Relaxed point defects in ScSiSe3 (P-31m)

Each is one defect in a periodic cell, named by the atoms that it adds and removes. Nearby atoms may have rearranged, and its site needn't be the most stable one. Unless it was free, the lattice is the bulk crystal's, which may come from another functional.

One interstitial Se atom (Sc12Se37Si12, charge -2), loosely relaxed in r2SCAN+rVV10:
61
Lattice="9.7324 5.619 0 0 11.238 0 0 0 13.3755" pbc="T T T"
Si 3.303 5.732 0.988
Si 6.54 11.337 0.958
Se 2.565 11.418 1.054
Si 0.056 0.089 1.279
Se 8.512 14.953 1.422
Se 2.26 3.786 1.544
Se 5.45 13.253 1.521
Se 5.501 5.684 1.586
Se 2.213 7.652 1.577
Se 8.658 7.694 1.621
Se 5.466 9.416 1.561
Se 8.734 11.311 1.604
Se 1.038 10.789 3.274
Se 4.366 3.67 4.992
Se 7.471 5.538 4.982
Se 4.37 7.45 5.032
Se 7.63 9.291 5.006
Se 4.28 11.167 5.03
Se 7.642 13.049 5.042
Se 1.045 5.553 5.085
Se 1.12 2.046 5.237
Si 0.024 11.158 5.324
Se 1.185 8.979 5.465
Si 3.252 5.555 5.64
Si 6.491 11.17 5.608
Sc 6.537 7.427 6.675
Sc 3.273 13.083 6.739
Sc 6.51 14.916 6.684
Sc 0.002 3.737 6.839
Sc 3.299 9.266 6.846
Sc 0.008 7.345 6.944
Si 0.039 11.175 7.629
Si 3.298 5.564 7.889
Si 6.512 11.175 7.854
Se 5.523 5.564 8.405
Se 8.662 7.417 8.374
Se 2.201 11.208 8.392
Se 5.424 13.102 8.423
Se 8.633 14.958 8.397
Se 2.194 3.674 8.5
Se 5.48 9.243 8.463
Se 2.221 7.424 8.597
Se 8.663 11.138 8.598
Se 4.438 3.874 11.372
Se 4.434 11.293 11.357
Se 4.479 7.566 11.495
Se 7.668 13.198 11.494
Se 1.101 1.98 11.566
Se 1.099 5.695 11.568
Se 7.656 5.705 11.618
Se 1.121 9.411 11.58
Se 7.686 9.367 11.563
Si 3.318 5.713 12.117
Si 6.574 11.292 12.084
Si 0.099 0.072 12.348
Sc 3.401 2.024 13.004
Sc 6.503 3.819 13.15
Sc 3.37 9.432 13.106
Sc 0.074 3.827 13.29
Sc 0.046 7.566 13.267
Sc 6.579 7.561 13.29

One interstitial Se atom (Sc12Se37Si12, charge +1, atomic moments summing to 0.6 μB), loosely relaxed in r2SCAN+rVV10:
61
Lattice="9.7324 5.619 0 0 11.238 0 0 0 13.3755" pbc="T T T"
Sc 3.215 9.635 0.188
Si 3.292 5.712 1.03
Si 9.408 5.679 1.093
Si 6.606 11.352 1.055
Se 2.22 3.773 1.542
Se 5.483 5.706 1.587
Se 5.596 13.363 1.581
Se 8.343 14.949 1.603
Se 2.179 7.565 1.697
Se 8.554 7.668 1.709
Se 5.51 9.45 1.718
Se 8.779 11.325 1.702
Se 3.337 11.938 1.867
Se 1.448 10.566 2.233
Se 1.119 1.826 5.03
Se 4.353 3.642 4.995
Se 1.048 5.563 5.013
Se 7.552 5.551 4.992
Se 4.348 7.475 5.031
Se 7.607 9.275 5.001
Se 7.605 13.07 5.048
Se 4.297 11.15 5.089
Se 1.095 9.211 5.163
Si 3.252 5.553 5.598
Si 0.005 11.169 5.644
Si 6.507 11.164 5.634
Sc 0.008 3.691 6.719
Sc 6.521 7.432 6.711
Sc 6.489 14.937 6.723
Sc 0.014 7.398 6.808
Sc 3.24 9.299 6.805
Sc 3.267 13.048 6.751
Si 3.255 5.572 7.846
Si 0.008 11.195 7.884
Si 6.507 11.176 7.891
Se 2.15 3.662 8.43
Se 5.466 5.583 8.42
Se 8.642 7.497 8.448
Se 2.162 7.461 8.506
Se 5.414 9.264 8.468
Se 2.21 11.198 8.485
Se 8.706 11.154 8.483
Se 5.407 13.097 8.454
Se 8.63 14.906 8.462
Se 4.369 3.948 11.406
Se 7.562 5.791 11.521
Se 7.639 13.232 11.542
Se 1.096 1.984 11.635
Se 1.021 5.731 11.604
Se 7.627 9.423 11.59
Se 4.343 11.301 11.572
Se 4.281 7.763 11.689
Se 1.165 9.456 11.707
Si 3.228 5.803 12.148
Si 9.731 5.705 12.237
Si 6.536 11.343 12.176
Sc 3.365 2.103 13.035
Sc 6.47 3.916 13.079
Sc 0.006 3.846 13.325
Sc 0.02 7.599 13.34
Sc 6.47 7.635 13.289

One interstitial Se atom (Sc12Se37Si12, charge +3, atomic moments summing to 0.7 μB), relaxed in r2SCAN+rVV10:
61
Lattice="9.7324 5.619 0 0 11.238 0 0 0 13.3755" pbc="T T T"
Si 3.203 5.838 1.029
Si 9.49 5.817 1.088
Si 6.396 11.308 1.081
Se 2.049 3.905 1.483
Se 2.056 11.409 1.586
Se 5.238 13.255 1.623
Se 5.376 5.751 1.665
Se 2.062 7.692 1.665
Se 8.519 7.735 1.727
Se 5.258 9.447 1.69
Se 8.59 11.38 1.686
Se 8.509 15.098 1.677
Se 3.041 1.76 3.311
Se 1.057 5.393 4.918
Se 7.577 5.402 4.933
Se 1.216 9.068 4.915
Se 4.346 3.48 4.999
Se 4.397 7.317 4.963
Se 7.674 9.132 4.96
Se 7.65 12.964 4.973
Se 1.194 1.623 5.079
Se 4.39 10.995 5.126
Si 3.231 5.45 5.544
Si 0.028 10.866 5.535
Si 6.63 11.04 5.605
Sc 0.018 3.636 6.744
Sc 0.083 7.292 6.678
Sc 6.565 7.297 6.674
Sc 6.595 14.786 6.718
Sc 3.297 9.108 6.76
Sc 3.375 12.871 6.912
Si 3.311 5.414 7.798
Si 0.088 11.07 7.792
Si 6.57 11.037 7.853
Se 2.19 3.53 8.421
Se 5.515 5.423 8.369
Se 2.197 7.307 8.429
Se 8.706 7.343 8.371
Se 5.47 9.123 8.415
Se 8.783 11.077 8.44
Se 8.714 14.774 8.383
Se 2.256 11.007 8.463
Se 5.519 12.969 8.482
Se 4.282 3.886 11.523
Se 0.967 2.05 11.564
Se 0.931 5.778 11.589
Se 7.449 5.76 11.603
Se 4.288 7.657 11.581
Se 1.018 9.471 11.634
Se 7.472 9.468 11.574
Se 4.193 11.34 11.559
Se 7.49 13.284 11.644
Si 3.135 5.762 12.154
Si 9.655 5.759 12.21
Si 6.38 11.374 12.206
Sc 3.167 2.052 13.096
Sc 6.398 3.935 13.272
Sc 6.422 7.638 13.327
Sc 3.201 9.435 13.255
Sc 9.569 9.537 13.262
Sc 9.649 13.253 13.337

One interstitial Se atom (Sc12Se37Si12, charge -1, atomic moments summing to 0.7 μB), relaxed in r2SCAN+rVV10:
61
Lattice="9.7324 5.619 0 0 11.238 0 0 0 13.3755" pbc="T T T"
Si 3.311 5.723 0.977
Si 6.545 11.33 0.963
Si 0.044 11.25 1.23
Se 2.526 11.456 1.15
Se 2.248 3.791 1.543
Se 5.45 13.249 1.521
Se 8.509 14.915 1.452
Se 5.505 5.681 1.579
Se 2.211 7.641 1.557
Se 5.463 9.409 1.563
Se 8.742 11.302 1.599
Se 8.699 7.62 1.659
Se 1.114 10.666 3.279
Se 7.545 5.559 4.944
Se 4.371 3.675 4.993
Se 4.369 7.47 5.032
Se 7.623 9.291 5.015
Se 4.286 11.173 5.037
Se 1.046 5.561 5.08
Se 7.633 13.07 5.054
Se 1.135 2.067 5.174
Se 1.125 9.003 5.409
Si 0.071 11.224 5.378
Si 3.257 5.566 5.633
Si 6.499 11.177 5.615
Sc 6.548 7.416 6.677
Sc 3.279 13.087 6.746
Sc 6.516 14.956 6.684
Sc 0.001 3.74 6.83
Sc 3.287 9.287 6.822
Sc 9.716 12.951 6.935
Si 0.043 11.193 7.671
Si 3.29 5.579 7.881
Si 6.498 11.179 7.862
Se 5.51 5.578 8.417
Se 8.667 7.442 8.392
Se 5.45 9.242 8.446
Se 2.209 11.213 8.406
Se 5.431 13.122 8.418
Se 8.643 14.958 8.398
Se 2.187 3.683 8.488
Se 2.201 7.455 8.56
Se 8.659 11.144 8.587
Se 4.436 3.865 11.385
Se 4.401 11.302 11.408
Se 4.475 7.586 11.515
Se 7.658 13.192 11.488
Se 1.109 1.962 11.573
Se 1.096 5.675 11.559
Se 7.648 5.696 11.596
Se 1.142 9.399 11.563
Se 7.676 9.363 11.559
Si 3.315 5.717 12.106
Si 6.567 11.289 12.092
Si 0.091 11.286 12.311
Sc 3.389 2.054 13.03
Sc 6.51 3.816 13.147
Sc 3.356 9.436 13.133
Sc 0.047 7.553 13.239
Sc 0.058 3.807 13.291
Sc 6.6 7.549 13.297

Sc in place of one Si atom (Sc13Se36Si11, charge +1), loosely relaxed in r2SCAN+rVV10:
60
Lattice="9.7324 5.619 0 0 11.238 0 0 0 13.3755" pbc="T T T"
Si 3.247 5.624 1.109
Si 6.486 11.239 1.098
Se 8.706 7.417 1.42
Se 2.074 11.248 1.412
Se 8.647 14.979 1.484
Se 2.148 3.719 1.689
Se 5.441 5.625 1.71
Se 2.152 7.525 1.713
Se 5.381 9.325 1.689
Se 8.691 11.222 1.706
Se 5.372 13.141 1.713
Sc 9.709 16.806 2.865
Se 1.068 1.85 4.947
Se 4.35 3.701 4.936
Se 1.033 5.618 4.944
Se 7.595 5.62 4.946
Se 7.593 9.317 4.932
Se 1.069 9.39 4.943
Se 4.272 11.232 4.939
Se 4.346 7.529 4.964
Se 7.594 13.15 4.959
Si 3.241 5.609 5.539
Si 6.485 11.23 5.523
Si 0.001 0.005 5.789
Sc 6.486 7.522 6.684
Sc 3.266 9.372 6.686
Sc 9.699 9.397 6.68
Sc 3.291 13.105 6.681
Sc 9.73 13.075 6.686
Sc 6.455 14.958 6.685
Si 3.247 5.629 7.779
Si 6.493 11.249 7.768
Si 0.002 0.012 8.012
Se 2.137 3.706 8.352
Se 5.462 5.624 8.373
Se 2.138 7.543 8.381
Se 5.392 9.344 8.38
Se 2.238 11.242 8.447
Se 8.689 11.244 8.395
Se 5.391 13.147 8.399
Se 8.619 14.93 8.426
Se 8.613 7.563 8.455
Se 4.349 3.726 11.562
Se 1.056 5.628 11.572
Se 4.339 7.508 11.585
Se 7.587 9.325 11.618
Se 4.284 11.231 11.618
Se 7.589 13.139 11.641
Se 1.031 1.78 11.881
Se 7.709 5.605 11.914
Se 1.001 9.48 11.91
Si 3.244 5.611 12.229
Si 6.485 11.231 12.228
Si 0.024 0.039 13.137
Sc 3.291 1.924 13.297
Sc 0.019 3.802 13.298
Sc 6.423 3.752 13.328
Sc 0.04 7.444 13.33
Sc 6.445 7.483 13.31
Sc 3.257 9.314 13.305

Sc in place of one Si atom (Sc13Se36Si11, charge -1), loosely relaxed in r2SCAN+rVV10:
60
Lattice="9.7324 5.619 0 0 11.238 0 0 0 13.3755" pbc="T T T"
Sc 6.512 7.489 0.006
Sc 3.234 9.378 0.003
Sc 9.722 9.373 0
Si 3.248 5.628 1.12
Si 6.487 11.236 1.104
Se 8.51 14.748 1.636
Se 2.156 3.731 1.733
Se 5.437 5.617 1.742
Se 2.145 7.519 1.743
Se 8.534 7.733 1.681
Se 5.387 9.331 1.698
Se 8.682 11.232 1.724
Se 2.427 11.262 1.662
Se 5.387 13.132 1.732
Sc 9.724 16.844 2.382
Se 1.087 1.88 4.905
Se 4.348 3.707 4.942
Se 1.038 5.619 4.949
Se 7.562 5.62 4.889
Se 7.589 9.324 4.932
Se 1.087 9.358 4.881
Se 4.28 11.234 4.942
Se 4.346 7.527 4.967
Se 7.589 13.143 4.97
Si 3.243 5.612 5.549
Si 6.484 11.228 5.541
Si 0 11.234 5.608
Sc 6.474 3.745 6.664
Sc 0.009 7.488 6.664
Sc 6.506 7.5 6.66
Sc 3.238 9.378 6.66
Sc 9.707 9.378 6.657
Sc 3.271 13.105 6.66
Si 3.248 5.636 7.792
Si 6.495 11.253 7.784
Si 0.004 0.014 7.852
Se 2.141 3.714 8.353
Se 5.461 5.628 8.378
Se 2.138 7.548 8.387
Se 8.628 7.543 8.408
Se 5.388 9.338 8.355
Se 2.213 11.245 8.398
Se 8.703 11.248 8.376
Se 5.388 13.16 8.385
Se 8.63 14.953 8.38
Se 4.338 3.714 11.603
Se 1.05 5.609 11.614
Se 7.588 9.325 11.615
Se 4.286 11.233 11.612
Se 7.578 13.124 11.617
Se 4.342 7.514 11.65
Se 1.042 1.792 11.907
Se 7.641 5.592 11.895
Se 1.031 9.412 11.887
Si 3.241 5.608 12.243
Si 6.481 11.222 12.227
Si 9.728 16.837 13.032
Sc 3.268 13.114 13.371
Sc 9.73 13.081 13.37
Sc 6.457 14.962 13.371

Sc in place of one Si atom (Sc13Se36Si11, charge +2, atomic moments summing to 0.6 μB), loosely relaxed in r2SCAN+rVV10:
60
Lattice="9.7324 5.619 0 0 11.238 0 0 0 13.3755" pbc="T T T"
Si 3.242 5.623 1.119
Si 6.488 11.242 1.141
Se 8.734 7.352 1.358
Se 2.004 11.247 1.367
Se 8.544 14.8 1.632
Se 2.141 3.719 1.696
Se 5.437 5.625 1.708
Se 2.145 7.523 1.715
Se 5.388 9.33 1.679
Se 8.688 11.16 1.712
Se 5.324 13.111 1.717
Sc 9.638 16.693 2.886
Se 1.071 1.848 4.93
Se 4.361 3.705 4.945
Se 7.609 5.628 4.942
Se 7.602 9.321 4.934
Se 1.076 9.401 4.94
Se 4.278 11.24 4.939
Se 1.038 5.627 4.956
Se 4.357 7.538 4.972
Se 7.598 13.15 4.962
Si 3.25 5.616 5.539
Si 6.489 11.232 5.52
Si 0.016 0.022 5.798
Sc 0.001 7.47 6.693
Sc 6.497 7.523 6.695
Sc 3.269 9.38 6.694
Sc 9.716 9.387 6.68
Sc 3.276 13.11 6.678
Sc 6.472 14.968 6.692
Si 3.26 5.638 7.786
Si 6.497 11.255 7.77
Si 0.008 0.017 8.027
Se 2.147 3.72 8.357
Se 5.472 5.627 8.383
Se 2.144 7.548 8.386
Se 5.397 9.347 8.384
Se 8.696 11.241 8.385
Se 5.386 13.155 8.391
Se 8.625 14.936 8.442
Se 8.618 7.57 8.47
Se 2.245 11.249 8.458
Se 4.37 3.724 11.589
Se 1.038 5.652 11.592
Se 4.324 7.502 11.594
Se 7.575 9.329 11.633
Se 4.288 11.222 11.642
Se 7.58 13.131 11.616
Se 1.085 1.877 11.735
Se 7.723 5.606 11.899
Se 0.991 9.498 11.9
Si 3.231 5.6 12.218
Si 6.488 11.239 12.202
Si 0.106 0.192 12.977
Sc 3.264 1.919 13.3
Sc 0.024 3.783 13.291
Sc 6.435 7.467 13.307
Sc 3.241 9.306 13.319
Sc 6.471 3.753 13.354
Sc 0.012 7.488 13.355

Sc in place of one Se atom (Sc13Se35Si12, charge +1), loosely relaxed in r2SCAN+rVV10:
60
Lattice="9.7324 5.619 0 0 11.238 0 0 0 13.3755" pbc="T T T"
Sc 9.512 9.384 0.009
Sc 9.533 13.095 -0.001
Sc 6.351 3.804 0.087
Sc 6.359 7.496 0.141
Si 3.101 5.642 1.116
Si 6.206 11.264 1.153
Si 0.208 11.227 1.528
Se 1.963 3.711 1.666
Se 8.536 7.547 1.684
Se 1.956 7.57 1.675
Se 8.415 11.245 1.731
Se 8.505 14.922 1.681
Se 5.268 5.627 1.809
Se 4.945 9.449 1.784
Se 4.941 13.077 1.794
Sc 2.6 11.177 3.096
Se 1.33 1.832 4.803
Se 1.305 9.361 4.793
Se 1.201 5.613 4.915
Se 7.646 5.616 4.877
Se 7.769 9.28 4.894
Se 7.779 13.167 4.913
Se 4.482 3.69 4.964
Se 4.488 7.517 4.981
Se 4.481 11.223 5.074
Si 0.106 11.224 5.443
Si 6.775 11.222 5.509
Si 3.39 5.6 5.565
Sc 0.148 3.766 6.625
Sc 0.173 7.465 6.643
Sc 6.658 7.471 6.666
Sc 3.384 9.328 6.727
Sc 3.423 13.125 6.738
Sc 6.634 14.986 6.654
Si 0.168 11.237 7.706
Si 3.402 5.623 7.81
Si 6.651 11.239 7.76
Se 8.815 7.522 8.33
Se 8.866 11.231 8.341
Se 8.803 14.958 8.321
Se 2.266 3.716 8.379
Se 5.607 5.611 8.4
Se 2.267 7.521 8.411
Se 5.556 9.333 8.365
Se 2.34 11.233 8.37
Se 5.565 13.144 8.383
Se 4.263 3.774 11.601
Se 0.878 5.625 11.627
Se 4.258 7.486 11.636
Se 4.074 11.248 11.594
Se 0.882 1.889 11.701
Se 0.859 9.342 11.671
Se 7.363 9.332 11.702
Se 7.362 13.151 11.705
Se 7.456 5.656 11.911
Si 3.065 5.629 12.238
Si 6.259 11.24 12.275
Si 9.673 5.612 12.615
Sc 3.093 2.003 13.152
Sc 3.048 9.273 13.156

Sc in place of one Se atom (Sc13Se35Si12, charge +3), loosely relaxed in r2SCAN+rVV10:
60
Lattice="9.7324 5.619 0 0 11.238 0 0 0 13.3755" pbc="T T T"
Sc 0.065 7.475 0.02
Sc 6.625 7.439 0.075
Sc 6.671 15.018 0.056
Si 3.406 5.648 1.103
Si 6.49 11.12 1.12
Si 0.482 11.348 1.411
Se 2.198 3.667 1.57
Se 5.239 13.039 1.636
Se 2.214 7.499 1.72
Se 8.76 7.552 1.694
Se 5.33 9.269 1.714
Se 8.675 11.227 1.728
Se 8.844 14.997 1.698
Se 5.554 5.561 1.798
Sc 3.042 12.987 3.26
Se 4.17 3.626 4.909
Se 0.883 5.566 4.867
Se 7.426 5.581 4.88
Se 4.227 7.475 4.911
Se 1.043 9.262 4.875
Se 7.489 9.299 4.867
Se 4.173 11.214 4.948
Se 7.487 13.15 4.859
Se 0.992 1.843 4.991
Si 3.056 5.608 5.485
Si 6.463 11.232 5.478
Si 9.605 16.71 5.515
Sc 6.42 3.721 6.639
Sc 6.397 7.458 6.608
Sc 9.629 13.081 6.609
Sc 3.1 9.266 6.691
Sc 9.56 9.401 6.682
Sc 3.142 1.827 6.865
Si 3.141 5.578 7.738
Si 6.376 11.217 7.732
Si 9.622 5.601 7.765
Se 5.344 5.585 8.309
Se 8.52 7.505 8.343
Se 5.286 9.307 8.315
Se 8.526 14.917 8.337
Se 2.002 3.706 8.382
Se 2.019 7.472 8.363
Se 2.084 11.163 8.404
Se 8.574 11.242 8.362
Se 5.326 13.134 8.389
Se 4.566 3.766 11.547
Se 1.098 1.911 11.597
Se 4.487 7.449 11.608
Se 7.577 9.289 11.624
Se 4.294 11.162 11.601
Se 1.122 5.593 11.654
Se 1.16 9.3 11.686
Se 7.62 13.113 11.706
Se 7.736 5.598 11.8
Si 3.322 5.579 12.219
Si 6.503 11.204 12.248
Si 0.196 11.218 12.514
Sc 3.333 1.997 12.953
Sc 3.347 9.171 13.206
Sc 9.67 9.363 13.3

Sc in place of one Se atom (Sc13Se35Si12, charge +5), loosely relaxed in r2SCAN+rVV10:
60
Lattice="9.7324 5.619 0 0 11.238 0 0 0 13.3755" pbc="T T T"
Sc 6.458 14.87 0.017
Sc 6.453 7.457 0.114
Si 8.955 5.524 0.792
Si 3.257 5.57 1.054
Si 6.413 11.046 1.086
Se 2.104 3.567 1.55
Se 5.165 12.964 1.578
Se 2.088 7.443 1.661
Se 5.179 9.253 1.721
Se 8.608 11.131 1.711
Se 8.53 14.788 1.741
Se 5.403 5.503 1.752
Se 8.569 7.488 1.78
Sc 3.3 2.063 3.509
Se 1.005 5.629 4.888
Se 7.538 5.629 4.925
Se 4.342 7.57 4.927
Se 1.158 9.322 4.878
Se 7.589 9.359 4.892
Se 7.6 13.22 4.931
Se 1.13 1.896 5.009
Se 4.365 3.789 5.043
Se 4.283 11.317 4.988
Si 3.156 5.746 5.55
Si 6.574 11.295 5.522
Si 9.724 16.757 5.538
Sc 0.029 7.518 6.648
Sc 6.512 7.521 6.643
Sc 3.211 9.335 6.72
Sc 9.675 9.454 6.699
Sc 6.579 15.024 6.753
Sc 3.273 1.893 6.97
Si 0.016 0.044 7.789
Si 3.26 5.659 7.799
Si 6.493 11.262 7.776
Se 2.109 3.785 8.418
Se 5.464 5.663 8.369
Se 2.135 7.551 8.414
Se 8.641 7.561 8.373
Se 5.392 9.358 8.351
Se 2.207 11.22 8.447
Se 8.695 11.289 8.387
Se 8.675 14.98 8.413
Se 5.459 13.185 8.454
Se 4.477 3.717 11.445
Se 1.076 1.876 11.516
Se 1.122 9.15 11.529
Se 1.008 5.497 11.607
Se 4.409 7.378 11.564
Se 7.497 9.199 11.615
Se 4.209 11.096 11.581
Se 7.526 13.044 11.654
Se 7.704 5.528 11.964
Si 3.225 5.511 12.171
Si 0.386 11.117 12.249
Si 6.423 11.129 12.212
Sc 3.319 1.975 12.908
Sc 3.278 9.076 13.157
Sc 9.581 9.309 13.285
Sc 9.694 12.963 13.323

Sc in place of one Se atom (Sc13Se35Si12, charge +2, atomic moments summing to 0.6 μB), loosely relaxed in r2SCAN+rVV10:
60
Lattice="9.7324 5.619 0 0 11.238 0 0 0 13.3755" pbc="T T T"
Sc 9.459 9.384 0.046
Sc 9.483 13.102 0.033
Sc 6.31 3.772 0.129
Sc 6.323 7.49 0.149
Si 3.062 5.641 1.13
Si 6.152 11.265 1.182
Si 0.142 11.231 1.477
Se 1.925 3.716 1.67
Se 8.482 7.529 1.739
Se 1.919 7.562 1.687
Se 8.471 14.94 1.736
Se 5.237 5.63 1.816
Se 4.896 9.446 1.817
Se 8.361 11.247 1.762
Se 4.87 13.069 1.818
Sc 2.716 11.149 2.974
Se 1.38 1.825 4.783
Se 1.365 9.372 4.785
Se 1.232 5.611 4.902
Se 7.701 5.614 4.875
Se 7.804 9.291 4.877
Se 7.799 13.158 4.91
Se 4.521 3.689 4.95
Se 4.522 7.529 4.972
Se 4.518 11.23 5.067
Si 0.166 11.229 5.447
Si 3.427 5.605 5.538
Si 6.805 11.217 5.511
Sc 0.186 3.761 6.613
Sc 0.202 7.458 6.628
Sc 6.696 7.475 6.641
Sc 6.669 14.995 6.637
Sc 3.438 9.326 6.735
Sc 3.461 13.132 6.73
Si 0.213 11.243 7.705
Si 3.445 5.626 7.78
Si 6.687 11.246 7.76
Se 8.845 7.526 8.312
Se 8.908 11.231 8.331
Se 8.844 14.957 8.29
Se 2.307 3.72 8.359
Se 5.651 5.619 8.377
Se 2.301 7.52 8.388
Se 5.603 9.336 8.361
Se 2.384 11.238 8.368
Se 5.6 13.15 8.383
Se 4.255 3.798 11.61
Se 4.237 7.469 11.64
Se 4.027 11.252 11.608
Se 0.82 1.897 11.71
Se 0.821 5.621 11.672
Se 0.828 9.333 11.683
Se 7.322 9.333 11.735
Se 7.318 13.143 11.745
Se 7.384 5.634 11.907
Si 3.024 5.629 12.256
Si 6.204 11.235 12.306
Si 9.605 5.605 12.572
Sc 3.049 2.038 13.117
Sc 3.031 9.256 13.153

Sc in place of one Se atom (Sc13Se35Si12, charge +4, atomic moments summing to 0.4 μB), relaxed in r2SCAN+rVV10:
60
Lattice="9.7324 5.619 0 0 11.238 0 0 0 13.3755" pbc="T T T"
Sc 6.551 7.445 0.03
Si 3.35 5.639 1.071
Si 6.463 11.107 1.088
Si 9.712 16.832 1.267
Se 2.171 3.646 1.578
Se 5.231 13.039 1.587
Se 5.504 5.554 1.739
Se 2.164 7.496 1.687
Se 5.279 9.273 1.689
Se 8.645 11.198 1.723
Se 8.621 14.877 1.732
Se 8.638 7.54 1.763
Sc 3.263 1.984 3.429
Se 0.947 5.57 4.87
Se 7.49 5.578 4.916
Se 4.283 7.514 4.918
Se 1.095 9.263 4.88
Se 7.53 9.304 4.883
Se 7.539 13.163 4.916
Se 1.084 1.846 4.985
Se 4.293 3.724 5.013
Se 4.227 11.249 4.963
Si 3.098 5.683 5.531
Si 6.513 11.238 5.509
Si 9.677 16.714 5.527
Sc 6.453 7.461 6.63
Sc 9.698 13.069 6.632
Sc 3.146 9.277 6.712
Sc 9.617 9.396 6.679
Sc 6.51 14.969 6.725
Sc 3.213 13.071 6.929
Si 3.191 5.601 7.781
Si 9.69 5.606 7.779
Si 6.429 11.207 7.762
Se 5.395 5.605 8.347
Se 5.331 9.302 8.337
Se 2.052 3.721 8.401
Se 2.069 7.494 8.405
Se 8.583 7.509 8.351
Se 2.148 11.173 8.436
Se 8.632 11.231 8.372
Se 5.396 13.131 8.434
Se 8.615 14.917 8.377
Se 4.489 3.769 11.465
Se 1.06 1.881 11.62
Se 1.052 5.56 11.637
Se 4.427 7.442 11.56
Se 7.559 9.276 11.608
Se 4.258 11.159 11.588
Se 7.641 5.594 11.697
Se 1.11 9.272 11.651
Se 7.591 13.096 11.651
Si 3.261 5.576 12.189
Si 6.475 11.195 12.216
Si 0.113 11.181 12.357
Sc 3.336 2.013 12.934
Sc 3.319 9.153 13.176
Sc 9.63 9.349 13.316
Sc 6.57 14.997 13.324
Sc 0.013 7.431 13.364

Si in place of one Sc atom (Sc11Se36Si13, charge -1), relaxed in r2SCAN+rVV10:
60
Lattice="9.7324 5.619 0 0 11.238 0 0 0 13.3755" pbc="T T T"
Sc 0.025 7.469 0.014
Si 9.724 9.363 -0.001
Si 3.252 5.609 1.137
Si 9.706 5.645 1.098
Si 6.524 11.249 1.122
Se 2.164 3.725 1.735
Se 5.472 5.624 1.712
Se 2.167 7.538 1.735
Se 8.613 7.538 1.693
Se 5.397 9.344 1.701
Se 2.183 11.254 1.706
Se 8.711 11.265 1.728
Se 5.383 13.142 1.711
Se 8.637 14.948 1.695
Se 1.103 1.905 4.985
Se 4.345 3.703 4.957
Se 1.038 5.612 4.966
Se 7.53 5.616 4.961
Se 4.345 7.523 4.988
Se 1.101 9.324 4.958
Se 7.589 9.323 4.956
Se 4.286 11.229 4.967
Se 7.59 13.139 4.984
Si 3.242 5.609 5.564
Si 0 11.231 5.564
Si 6.488 11.227 5.567
Sc 6.472 3.753 6.682
Sc 0.018 7.484 6.686
Sc 6.509 7.486 6.685
Sc 3.225 9.37 6.692
Sc 9.713 9.368 6.687
Sc 3.264 13.103 6.688
Si 0.002 0.009 7.807
Si 3.247 5.625 7.807
Si 6.492 11.247 7.81
Se 2.144 3.713 8.387
Se 5.449 5.623 8.406
Se 2.145 7.529 8.417
Se 8.631 7.532 8.415
Se 5.389 9.332 8.388
Se 2.204 11.245 8.413
Se 8.695 11.243 8.41
Se 5.39 13.152 8.416
Se 8.633 14.951 8.385
Se 1.104 1.881 11.631
Se 7.533 5.585 11.639
Se 4.332 3.719 11.659
Se 1.032 5.627 11.675
Se 4.35 7.525 11.677
Se 1.104 9.302 11.656
Se 7.581 9.293 11.66
Se 4.291 11.24 11.668
Se 7.59 13.124 11.674
Si 0.013 11.234 12.232
Si 3.213 5.626 12.27
Si 6.5 11.2 12.259
Sc 3.214 1.896 13.371
Sc 6.474 3.738 13.374
Sc 6.511 7.478 13.362
Sc 3.233 9.377 13.374

Si in place of one Se atom (Sc12Se35Si13, charge +2), relaxed in r2SCAN+rVV10:
60
Lattice="9.7324 5.619 0 0 11.238 0 0 0 13.3755" pbc="T T T"
Sc 3.364 9.234 0.028
Sc 6.515 14.969 0.017
Sc 6.569 7.455 0.062
Sc 9.724 9.349 0.053
Si 3.313 5.555 1.147
Si 6.489 11.22 1.136
Si 9.67 16.806 1.511
Se 2.178 3.649 1.706
Se 2.112 7.477 1.736
Se 8.692 11.226 1.744
Se 5.284 13.087 1.709
Se 5.485 5.588 1.771
Se 8.61 7.568 1.844
Se 5.434 9.288 1.752
Se 8.523 14.814 1.763
Si 1.947 10.35 2.557
Se 1.164 9.552 4.685
Se 1.114 2 4.888
Se 4.338 3.746 4.919
Se 1.019 5.684 4.931
Se 7.491 5.665 4.879
Se 4.323 7.573 4.936
Se 7.585 9.358 4.915
Se 4.28 11.288 4.927
Se 7.598 13.183 4.949
Si 3.229 5.651 5.525
Si 9.674 5.772 5.466
Si 6.499 11.264 5.515
Sc 6.466 3.79 6.638
Sc 6.497 7.521 6.634
Sc 9.711 9.392 6.634
Sc 3.252 1.93 6.665
Sc 3.3 9.407 6.677
Sc 9.673 13.028 6.721
Si 0.032 0.019 7.72
Si 3.242 5.667 7.767
Si 6.454 11.295 7.764
Se 8.644 7.531 8.34
Se 2.117 7.589 8.342
Se 8.653 14.983 8.311
Se 2.128 3.76 8.362
Se 5.448 5.666 8.367
Se 5.393 9.369 8.372
Se 8.666 11.236 8.391
Se 2.21 11.264 8.358
Se 5.375 13.203 8.386
Se 4.442 3.792 11.556
Se 1.046 5.586 11.654
Se 4.411 7.487 11.682
Se 7.617 9.286 11.665
Se 4.268 11.195 11.71
Se 7.581 13.113 11.656
Se 1.113 1.838 11.786
Se 7.697 5.586 11.823
Se 1.175 9.323 11.792
Si 3.238 5.624 12.267
Si 6.508 11.19 12.269
Si 0.134 11.178 12.584
Sc 3.378 2.046 13.165
Sc 9.72 13.065 13.362
